Relaxed crystal structures

FeIrO4 (P2/c), relaxed in r2SCAN+U:
{"group": "P2/c", "cell": {"a": 4.417, "b": 5.582, "c": 5.087, "beta": 91.49}, "sites": [["Fe", "2f", 0.5, 0.6484, 0.25], ["Ir", "2e", 0, 0.1513, 0.25], ["O", "4g", 0.2298, 0.888, 0.4249], ["O", "4g", 0.264, 0.3815, 0.4149]]}
